Relaxed structures: P63mc BeO(10-10) on Fm-3m LiI(110)

7 cells of BeO(10-10) on 3 of LiI(110), with [0001] along [1-10]; the film is strained by −3.3% and −4.8% in the plane and +1.9% along its normal. The learned potential PET-MAD placed the film on the substrate, for up to three pairs of terminations. DFT then relaxed up to 6 Å on each side of the interface, with the rest of the substrate held and the rest of the film rigid, and the same atoms of each slab alone.

The interface (98 Be, 27 I, 27 Li and 98 O atoms), relaxed in r2SCAN+rVV10:
250
Lattice="4.2215 0 0 0 17.9104 0 0 0 48" pbc="T T F"
I 0.007 2.985 6.917
I 0.007 8.955 6.917
I 0.007 14.925 6.917
Li 0.002 0.009 7.345
Li 0.002 5.979 7.345
Li 0.002 11.95 7.345
Li 2.121 2.994 8.842
Li 2.121 8.965 8.842
Li 2.121 14.935 8.842
I 2.113 0.003 9.126
I 2.113 5.973 9.126
I 2.113 11.943 9.126
I 4.22 2.979 11.171
I 4.22 8.949 11.171
I 4.22 14.919 11.171
Li 0.001 0.003 11.258
Li 0.001 5.973 11.258
Li 0.001 11.944 11.258
I 2.111 0 13.256
Li 2.111 2.985 13.256
I 2.111 5.97 13.256
Li 2.111 8.955 13.256
I 2.111 11.94 13.256
Li 2.111 14.925 13.256
Li 0 0 15.367
I 0 2.985 15.367
Li 0 5.97 15.367
I 0 8.955 15.367
Li 0 11.94 15.367
I 0 14.925 15.367
I 2.111 0 17.477
Li 2.111 2.985 17.477
I 2.111 5.97 17.477
Li 2.111 8.955 17.477
I 2.111 11.94 17.477
Li 2.111 14.925 17.477
I 0.008 2.988 19.522
I 0.008 8.945 19.569
I 0.006 14.923 19.559
Li 4.219 17.88 19.637
Li 4.22 5.929 19.69
Li 4.22 11.945 19.689
Li 2.134 2.938 21.434
Li 2.13 8.765 21.476
Li 2.133 14.959 21.543
I 2.103 0.045 21.639
I 2.104 5.912 21.747
I 2.106 12.014 21.714
I 4.215 2.893 23.614
I 4.21 8.948 23.632
I 4.216 15.123 23.675
Li 2.044 10.701 24.106
Li 2.047 4.547 24.378
Li 2.02 17.008 24.355
O 2.202 0.581 25.995
O 2.205 5.691 26.001
O 2.21 10.841 26.011
Be 3.719 3.149 26.138
O 2.197 3.189 26.09
O 2.207 8.283 26.109
Be 3.714 8.303 26.133
O 2.213 13.408 26.066
O 2.203 15.988 26.082
Be 3.697 13.431 26.225
Be 3.724 15.92 26.17
Be 3.676 0.611 26.291
Be 3.673 5.723 26.322
Be 3.69 10.825 26.303
Be 1.688 1.884 26.752
O 0.085 7.005 26.85
Be 1.691 7.005 26.758
Be 1.696 9.547 26.811
O 0.091 12.125 26.841
Be 1.701 12.138 26.775
Be 1.697 14.682 26.79
Be 1.698 17.241 26.844
O 0.081 1.881 26.882
O 0.084 4.438 26.88
Be 1.693 4.435 26.853
O 0.089 9.563 26.911
O 0.09 14.68 26.921
O 0.087 17.233 26.855
O 2.193 1.879 28.408
O 2.195 4.447 28.433
O 2.194 6.99 28.411
O 2.197 9.568 28.43
O 2.197 12.116 28.408
O 2.196 14.683 28.431
O 2.195 17.244 28.427
Be 3.788 1.89 28.462
Be 3.791 4.435 28.472
Be 3.79 7.013 28.455
Be 3.791 9.555 28.474
Be 3.792 12.126 28.465
Be 3.789 14.681 28.471
Be 3.792 17.23 28.466
Be 1.692 0.612 29.236
Be 1.694 3.156 29.232
Be 1.692 5.729 29.239
Be 1.697 8.278 29.225
Be 1.694 10.843 29.234
Be 1.696 13.4 29.228
Be 1.694 15.954 29.238
O 0.083 0.606 29.262
O 0.086 3.162 29.269
O 0.083 5.724 29.26
O 0.086 8.277 29.269
O 0.085 10.845 29.265
O 0.086 13.397 29.268
O 0.086 15.963 29.272
O 2.195 0.605 30.796
Be 3.797 0.607 30.819
O 2.195 3.163 30.796
Be 3.797 3.166 30.819
O 2.195 5.722 30.796
Be 3.797 5.725 30.819
O 2.195 8.281 30.796
Be 3.797 8.283 30.819
O 2.195 10.839 30.796
Be 3.797 10.842 30.819
O 2.195 13.398 30.796
Be 3.797 13.4 30.819
O 2.195 15.957 30.796
Be 3.797 15.959 30.819
O 0.084 1.885 31.641
Be 1.686 1.886 31.618
O 0.084 4.444 31.641
Be 1.686 4.445 31.618
O 0.084 7.002 31.641
Be 1.686 7.003 31.618
O 0.084 9.561 31.641
Be 1.686 9.562 31.618
O 0.084 12.12 31.641
Be 1.686 12.121 31.618
O 0.084 14.678 31.641
Be 1.686 14.679 31.618
O 0.084 17.237 31.641
Be 1.686 17.238 31.618
O 2.195 1.884 33.17
Be 3.797 1.887 33.193
O 2.195 4.443 33.17
Be 3.797 4.445 33.193
O 2.195 7.002 33.17
Be 3.797 7.004 33.193
O 2.195 9.56 33.17
Be 3.797 9.563 33.193
O 2.195 12.119 33.17
Be 3.797 12.121 33.193
O 2.195 14.677 33.17
Be 3.797 14.68 33.193
O 2.195 17.236 33.17
Be 3.797 17.238 33.193
O 0.084 0.606 34.016
Be 1.686 0.607 33.992
O 0.084 3.164 34.016
Be 1.686 3.165 33.992
O 0.084 5.723 34.016
Be 1.686 5.724 33.992
O 0.084 8.282 34.016
Be 1.686 8.283 33.992
O 0.084 10.84 34.016
Be 1.686 10.841 33.992
O 0.084 13.399 34.016
Be 1.686 13.4 33.992
O 0.084 15.957 34.016
Be 1.686 15.958 33.992
O 2.195 0.605 35.544
O 2.195 3.163 35.544
O 2.195 5.722 35.544
O 2.195 8.281 35.544
O 2.195 10.839 35.544
O 2.195 13.398 35.544
O 2.195 15.957 35.544
Be 3.797 0.607 35.567
Be 3.797 3.166 35.567
Be 3.797 5.725 35.567
Be 3.797 8.283 35.567
Be 3.797 10.842 35.567
Be 3.797 13.4 35.567
Be 3.797 15.959 35.567
O 0.084 1.885 36.389
Be 1.686 1.886 36.366
O 0.084 4.444 36.389
Be 1.686 4.445 36.366
O 0.084 7.002 36.389
Be 1.686 7.003 36.366
O 0.084 9.561 36.389
Be 1.686 9.562 36.366
O 0.084 12.12 36.389
Be 1.686 12.121 36.366
O 0.084 14.678 36.389
Be 1.686 14.679 36.366
O 0.084 17.237 36.389
Be 1.686 17.238 36.366
O 2.199 1.886 37.913
Be 3.805 1.885 37.949
O 2.199 4.444 37.913
Be 3.805 4.444 37.949
O 2.199 7.003 37.913
Be 3.805 7.003 37.949
O 2.199 9.562 37.913
Be 3.805 9.561 37.949
O 2.199 12.12 37.913
Be 3.805 12.12 37.949
O 2.199 14.679 37.913
Be 3.805 14.678 37.949
O 2.199 17.238 37.913
Be 3.805 17.237 37.949
Be 1.674 0.607 38.692
Be 1.674 3.165 38.692
Be 1.674 5.724 38.692
Be 1.674 8.283 38.692
Be 1.674 10.841 38.692
Be 1.674 13.4 38.692
Be 1.674 15.958 38.692
O 0.087 0.606 38.759
O 0.087 3.165 38.759
O 0.087 5.723 38.759
O 0.087 8.282 38.759
O 0.087 10.841 38.759
O 0.087 13.399 38.759
O 0.087 15.958 38.759
O 2.202 0.606 40.293
O 2.202 3.165 40.293
O 2.202 5.724 40.293
O 2.202 8.282 40.293
O 2.202 10.841 40.293
O 2.202 13.399 40.293
O 2.202 15.958 40.293
Be 3.805 0.606 40.407
Be 3.805 3.165 40.407
Be 3.805 5.723 40.407
Be 3.805 8.282 40.407
Be 3.805 10.841 40.407
Be 3.805 13.399 40.407
Be 3.805 15.958 40.407
Be 1.551 1.886 40.852
Be 1.551 4.445 40.852
Be 1.551 7.003 40.852
Be 1.551 9.562 40.852
Be 1.551 12.12 40.852
Be 1.551 14.679 40.852
Be 1.551 17.238 40.852
O 0.095 1.885 41.127
O 0.095 4.444 41.127
O 0.095 7.002 41.127
O 0.095 9.561 41.127
O 0.095 12.12 41.127
O 0.095 14.678 41.127
O 0.095 17.237 41.127

The strained slab of P63mc BeO(10-10) alone (98 Be and 98 O atoms), relaxed in r2SCAN+rVV10:
196
Lattice="4.2215 0 0 0 17.9104 0 0 0 28.8" pbc="T T F"
O 2.206 0.603 6.855
O 2.205 3.162 6.855
O 2.205 5.72 6.855
O 2.205 8.279 6.855
O 2.205 10.838 6.855
O 2.205 13.396 6.855
O 2.205 15.955 6.855
Be 3.661 0.603 7.115
Be 3.661 3.162 7.115
Be 3.661 5.721 7.115
Be 3.661 8.279 7.115
Be 3.661 10.838 7.115
Be 3.661 13.396 7.115
Be 3.661 15.955 7.115
Be 1.694 1.883 7.567
Be 1.694 4.441 7.567
Be 1.694 7 7.567
Be 1.694 9.559 7.567
Be 1.694 12.117 7.567
Be 1.694 14.676 7.567
Be 1.694 17.234 7.567
O 0.087 1.883 7.681
O 0.087 4.441 7.681
O 0.087 7 7.681
O 0.087 9.559 7.681
O 0.087 12.117 7.681
O 0.087 14.676 7.681
O 0.087 17.234 7.681
O 2.199 1.882 9.227
O 2.199 4.441 9.227
O 2.199 7 9.227
O 2.199 9.558 9.227
O 2.199 12.117 9.227
O 2.199 14.675 9.227
O 2.199 17.234 9.227
Be 3.79 1.883 9.287
Be 3.79 4.441 9.287
Be 3.79 7 9.288
Be 3.79 9.559 9.288
Be 3.79 12.117 9.287
Be 3.79 14.676 9.287
Be 3.79 17.234 9.287
Be 1.7 0.603 10.037
Be 1.7 3.162 10.037
Be 1.7 5.72 10.037
Be 1.7 8.279 10.037
Be 1.7 10.838 10.037
Be 1.7 13.396 10.037
Be 1.7 15.955 10.037
O 0.089 0.603 10.074
O 0.089 3.162 10.074
O 0.089 5.721 10.074
O 0.089 8.279 10.074
O 0.089 10.838 10.074
O 0.089 13.397 10.074
O 0.089 15.955 10.074
O 2.199 0.602 11.604
Be 3.801 0.604 11.626
O 2.199 3.16 11.604
Be 3.801 3.163 11.626
O 2.199 5.719 11.604
Be 3.801 5.722 11.626
O 2.199 8.278 11.604
Be 3.801 8.28 11.626
O 2.199 10.836 11.604
Be 3.801 10.839 11.626
O 2.199 13.395 11.604
Be 3.801 13.398 11.626
O 2.199 15.954 11.604
Be 3.801 15.956 11.626
O 0.087 1.882 12.449
Be 1.69 1.883 12.426
O 0.087 4.441 12.449
Be 1.69 4.442 12.426
O 0.087 6.999 12.449
Be 1.69 7 12.426
O 0.087 9.558 12.449
Be 1.69 9.559 12.426
O 0.087 12.117 12.449
Be 1.69 12.118 12.426
O 0.087 14.675 12.449
Be 1.69 14.676 12.426
O 0.087 17.234 12.449
Be 1.69 17.235 12.426
O 2.199 1.881 13.978
Be 3.801 1.884 14
O 2.199 4.44 13.978
Be 3.801 4.442 14
O 2.199 6.998 13.978
Be 3.801 7.001 14
O 2.199 9.557 13.978
Be 3.801 9.56 14
O 2.199 12.116 13.978
Be 3.801 12.118 14
O 2.199 14.674 13.978
Be 3.801 14.677 14
O 2.199 17.233 13.978
Be 3.801 17.235 14
O 0.087 0.603 14.823
Be 1.69 0.604 14.8
O 0.087 3.161 14.823
Be 1.69 3.162 14.8
O 0.087 5.72 14.823
Be 1.69 5.721 14.8
O 0.087 8.279 14.823
Be 1.69 8.28 14.8
O 0.087 10.837 14.823
Be 1.69 10.838 14.8
O 0.087 13.396 14.823
Be 1.69 13.397 14.8
O 0.087 15.954 14.823
Be 1.69 15.955 14.8
O 2.199 0.602 16.352
Be 3.801 0.604 16.374
O 2.199 3.16 16.352
Be 3.801 3.163 16.374
O 2.199 5.719 16.352
Be 3.801 5.722 16.374
O 2.199 8.278 16.352
Be 3.801 8.28 16.374
O 2.199 10.836 16.352
Be 3.801 10.839 16.374
O 2.199 13.395 16.352
Be 3.801 13.398 16.374
O 2.199 15.954 16.352
Be 3.801 15.956 16.374
O 0.087 1.882 17.197
Be 1.69 1.883 17.174
O 0.087 4.441 17.197
Be 1.69 4.442 17.174
O 0.087 6.999 17.197
Be 1.69 7 17.174
O 0.087 9.558 17.197
Be 1.69 9.559 17.174
O 0.087 12.117 17.197
Be 1.69 12.118 17.174
O 0.087 14.675 17.197
Be 1.69 14.676 17.174
O 0.087 17.234 17.197
Be 1.69 17.235 17.174
O 2.202 1.883 18.721
O 2.202 4.441 18.721
O 2.202 7 18.721
O 2.202 9.559 18.721
O 2.202 12.117 18.721
O 2.202 14.676 18.721
O 2.202 17.235 18.721
Be 3.809 1.882 18.757
Be 3.809 4.441 18.757
Be 3.809 7 18.757
Be 3.809 9.558 18.757
Be 3.809 12.117 18.757
Be 3.809 14.675 18.757
Be 3.809 17.234 18.757
Be 1.678 0.604 19.5
Be 1.678 3.162 19.5
Be 1.678 5.721 19.5
Be 1.678 8.28 19.5
Be 1.678 10.838 19.5
Be 1.678 13.397 19.5
Be 1.678 15.955 19.5
O 0.09 0.603 19.566
O 0.09 3.162 19.566
O 0.09 5.72 19.566
O 0.09 8.279 19.566
O 0.09 10.838 19.566
O 0.09 13.396 19.566
O 0.09 15.955 19.566
O 2.205 0.603 21.101
O 2.205 3.162 21.101
O 2.205 5.721 21.101
O 2.205 8.279 21.101
O 2.205 10.838 21.101
O 2.205 13.396 21.101
O 2.205 15.955 21.101
Be 3.808 0.603 21.215
Be 3.808 3.162 21.215
Be 3.808 5.72 21.215
Be 3.808 8.279 21.215
Be 3.808 10.838 21.215
Be 3.808 13.396 21.215
Be 3.808 15.955 21.215
Be 1.554 1.883 21.66
Be 1.554 4.442 21.66
Be 1.554 7 21.66
Be 1.554 9.559 21.66
Be 1.554 12.117 21.66
Be 1.554 14.676 21.66
Be 1.554 17.235 21.66
O 0.098 1.882 21.934
O 0.098 4.441 21.934
O 0.098 6.999 21.934
O 0.098 9.558 21.934
O 0.098 12.117 21.934
O 0.098 14.675 21.934
O 0.098 17.234 21.934
